Relaxed crystal structures

Y2ThNi9 (R-3m), relaxed in r2SCAN:
{"group": "R-3m", "cell": {"a": 4.95, "c": 24.302}, "sites": [["Y", "6c", 0, 0, 0.1401], ["Th", "3a", 0, 0, 0], ["Ni", "3b", 0, 0, 0.5], ["Ni", "6c", 0, 0, 0.3332], ["Ni", "18h", 0.1664, 0.8336, 0.2508]]}

Ni9AlSi2 (P-3m1), relaxed in r2SCAN:
{"group": "P-3m1", "cell": {"a": 4.929, "c": 6.031}, "sites": [["Al", "1a", 0, 0, 0], ["Si", "2d", "1/3", "2/3", 0.3274], ["Ni", "3e", 0.5, 0, 0], ["Ni", "6i", 0.832, 0.168, 0.3365]]}

W2Ni9Pt (I4/mmm), relaxed in r2SCAN:
{"group": "I4/mmm", "cell": {"a": 3.586, "c": 21.729}, "sites": [["Pt", "2a", 0, 0, 0], ["W", "4e", 0, 0, 0.3336], ["Ni", "2b", 0, 0, 0.5], ["Ni", "4e", 0, 0, 0.165], ["Ni", "4d", 0, 0.5, 0.25], ["Ni", "8g", 0, 0.5, 0.0862]]}

WRe2Ni9 (P63/mmc), relaxed in r2SCAN:
{"group": "P6_3/mmc", "cell": {"a": 5.051, "c": 12.515}, "sites": [["W", "2c", "1/3", "2/3", 0.25], ["Re", "4f", "1/3", "2/3", 0.5827], ["Ni", "6h", 0.832, 0.664, 0.25], ["Ni", "12k", 0.8329, 0.6658, 0.5837]]}

Ni9SiB2 (Pnma), relaxed in r2SCAN:
{"group": "Pnma", "cell": {"a": 5.061, "b": 20.376, "c": 4.538}, "sites": [["Si", "4c", 0.9083, 0.75, 0.4538], ["B", "8d", 0.8838, 0.0808, 0.4511], ["Ni", "4c", -0.0184, 0.75, 0.9329], ["Ni", "8d", 0.0212, 0.076, 0.8782], ["Ni", "8d", 0.1801, 0.0212, 0.3405], ["Ni", "8d", 0.1719, 0.3556, 0.3173], ["Ni", "8d", 0.1823, 0.6715, 0.3158]]}

WNi9Pt2 (Immm), relaxed in r2SCAN:
{"group": "Immm", "cell": {"a": 10.958, "b": 7.163, "c": 3.621}, "sites": [["W", "2a", 0, 0, 0], ["Pt", "4f", 0.3312, 0.5, 0], ["Ni", "4e", 0.3442, 0, 0], ["Ni", "2d", 0.5, 0, 0.5], ["Ni", "4h", 0, 0.2589, 0.5], ["Ni", "8n", 0.164, 0.2571, 0]]}

WNi9Pt2 (C2/m), relaxed in r2SCAN:
{"group": "C2/m", "cell": {"a": 8.094, "b": 3.581, "c": 10.862, "beta": 116.48}, "sites": [["W", "2a", 0, 0, 0], ["Pt", "4i", -0.0006, 0, 0.334], ["Ni", "4i", 0.7485, 0, 0.0814], ["Ni", "4i", 0.5011, 0, 0.1617], ["Ni", "4i", 0.2468, 0, 0.245], ["Ni", "4i", 0.7501, 0, 0.4152], ["Ni", "2d", 0.5, 0, 0.5]]}

Ni9IrPt2 (C2/m), relaxed in r2SCAN:
{"group": "C2/m", "cell": {"a": 8.064, "b": 3.618, "c": 10.85, "beta": 116.65}, "sites": [["Ir", "2a", 0, 0, 0], ["Pt", "4i", -0.0001, 0, 0.3333], ["Ni", "4i", 0.748, 0, 0.0807], ["Ni", "4i", 0.5025, 0, 0.1646], ["Ni", "4i", 0.2491, 0, 0.2465], ["Ni", "4i", 0.7498, 0, 0.4155], ["Ni", "2d", 0.5, 0, 0.5]]}

Nb2ReNi9 (C2/m), relaxed in r2SCAN:
{"group": "C2/m", "cell": {"a": 8.196, "b": 3.591, "c": 10.704, "beta": 115.74}, "sites": [["Re", "2a", 0, 0, 0], ["Nb", "4i", 0.0013, 0, 0.3324], ["Ni", "4i", 0.7484, 0, 0.0789], ["Ni", "4i", 0.5018, 0, 0.1611], ["Ni", "4i", 0.2489, 0, 0.2443], ["Ni", "4i", 0.7508, 0, 0.4159], ["Ni", "2d", 0.5, 0, 0.5]]}

Ni9OsPt2 (C2/m), relaxed in r2SCAN:
{"group": "C2/m", "cell": {"a": 8.077, "b": 3.593, "c": 10.813, "beta": 116.43}, "sites": [["Os", "2a", 0, 0, 0], ["Pt", "4i", -0.0001, 0, 0.3331], ["Ni", "4i", 0.7477, 0, 0.079], ["Ni", "4i", 0.5039, 0, 0.1627], ["Ni", "4i", 0.2487, 0, 0.245], ["Ni", "4i", 0.7502, 0, 0.4153], ["Ni", "2d", 0.5, 0, 0.5]]}

Ni9IrGe2 (Cmmm), relaxed in r2SCAN:
{"group": "Cmmm", "cell": {"a": 5.037, "b": 15.099, "c": 3.558}, "sites": [["Ir", "2a", 0, 0, 0], ["Ge", "4i", 0, 0.3331, 0], ["Ni", "2b", 0.5, 0, 0], ["Ni", "4i", 0, 0.1671, 0], ["Ni", "4f", 0.25, 0.25, 0.5], ["Ni", "8q", 0.2507, 0.0846, 0.5]]}

Ni9Si2As (P-3m1), relaxed in r2SCAN:
{"group": "P-3m1", "cell": {"a": 4.94, "c": 6.046}, "sites": [["As", "1a", 0, 0, 0], ["Si", "2d", "1/3", "2/3", 0.3335], ["Ni", "3e", 0.5, 0, 0], ["Ni", "6i", 0.8317, 0.1683, 0.3371]]}

Ni9Si2As (P4/mmm), relaxed in r2SCAN:
{"group": "P4/mmm", "cell": {"a": 3.491, "c": 10.488}, "sites": [["As", "1a", 0, 0, 0], ["Si", "2g", 0, 0, 0.3376], ["Ni", "1c", 0.5, 0.5, 0], ["Ni", "2h", 0.5, 0.5, 0.3353], ["Ni", "4i", 0, 0.5, 0.1726], ["Ni", "2e", 0, 0.5, 0.5]]}

Ni9Si2As (Cmmm), relaxed in r2SCAN:
{"group": "Cmmm", "cell": {"a": 4.943, "b": 14.837, "c": 3.486}, "sites": [["As", "2a", 0, 0, 0], ["Si", "4i", 0, 0.3317, 0], ["Ni", "2b", 0.5, 0, 0], ["Ni", "4i", 0, 0.1689, 0], ["Ni", "4f", 0.25, 0.25, 0.5], ["Ni", "8q", 0.2553, 0.0857, 0.5]]}
